Relaxed surfaces of Cu2SiSe3 (Imm2)

Miller indices refer to the conventional cell with roughly a = 3.9 Å, b = 11.6 Å, c = 5.6 Å. A slab's termination, or an adsorbate's site, needn't be the most stable one. Unless it was free, the lattice is the bulk crystal's, which may come from another functional.

A (100) slab (12 Cu, 18 Se and 6 Si atoms), relaxed in r2SCAN:
36
Lattice="5.5358 0 0 0 11.5474 0 0 0 23.8597" pbc="T T F"
Se 1.347 1.849 6.732
Se 1.347 9.699 6.732
Se 1.476 5.774 7.152
Cu 0.428 3.743 7.78
Cu 0.428 7.804 7.78
Si 0.858 0 7.901
Cu 2.341 1.815 8.87
Si 2.844 5.774 8.909
Cu 2.341 9.732 8.87
Se 3.965 3.769 8.988
Se 3.965 7.779 8.988
Se 4.383 0 9.145
Cu 5.519 3.803 10.797
Cu 5.519 7.745 10.797
Se 1.442 5.774 10.891
Se 1.415 1.875 11.047
Se 1.415 9.672 11.047
Si 0.116 0 11.103
Se 4.183 3.899 12.813
Si 2.884 5.774 12.757
Se 4.183 7.649 12.813
Se 4.21 0 12.968
Cu 2.751 1.971 13.063
Cu 2.751 9.576 13.063
Se 1.615 5.774 14.715
Se 1.197 2.005 14.872
Se 1.197 9.542 14.872
Si 0.077 0 14.95
Cu 5.109 3.959 14.989
Cu 5.109 7.589 14.989
Si 3.626 5.774 15.959
Cu 3.196 2.03 16.08
Cu 3.196 9.517 16.08
Se 4.244 0 16.707
Se 4.115 3.925 17.128
Se 4.115 7.623 17.128

A (010) slab (6 Cu, 9 Se and 3 Si atoms), relaxed in r2SCAN:
18
Lattice="3.8879 0 0 0 5.5358 0 0 0 29.5089" pbc="T T F"
Se 0 1.362 7.008
Cu 1.944 2.457 7.723
Si 0 0.276 8.953
Se 1.944 4.371 9.033
Se 0 1.432 10.904
Cu 1.944 2.798 10.863
Se 1.944 4.182 12.845
Cu 0 0.022 12.851
Se 0 1.523 14.754
Si 1.944 2.974 14.754
Cu 0 0.022 16.657
Se 1.944 4.182 16.664
Se 0 1.432 18.605
Cu 1.944 2.798 18.646
Se 1.944 4.371 20.476
Si 0 0.276 20.555
Cu 1.944 2.457 21.786
Se 0 1.362 22.501

A (112) slab (10 Cu, 15 Se and 5 Si atoms), relaxed in r2SCAN with the first 10 atoms held:
30
Lattice="6.6915 0 0 -2.1427 8.3914 0 0 0 24.3764" pbc="T T F"
Se 2.203 1.491 10.667
Cu -1.084 7.794 10.658
Se 3.348 8.028 11.496
Si 2.182 5.9 11.551
Cu 5.604 4.169 12.144
Se 0.035 6.269 12.148
Cu 2.188 2.393 12.871
Se 3.333 4.482 12.88
Se -0.071 2.627 13.709
Si 5.454 0.499 13.764
Se 0.949 2.091 7.211
Se 4.306 0.366 7.25
Si 6.361 0.401 8.141
Se -1.229 6.875 8.253
Cu 1.098 7.107 8.465
Cu 4.469 5.003 9.149
Si 1.031 2.916 9.336
Se 2.123 5.1 9.279
Cu 4.509 0.992 9.617
Se 5.56 3.159 10.023
Se 3.275 0.82 14.321
Cu -0.028 7.09 14.437
Se 4.323 7.339 15.053
Cu 3.221 5.092 15.228
Se 0.996 5.551 15.926
Si -0.078 3.581 16.011
Cu 1.173 0.45 16.1
Cu 3.044 2.202 16.197
Se 4.522 3.896 16.793
Se 1.057 2.257 17.486
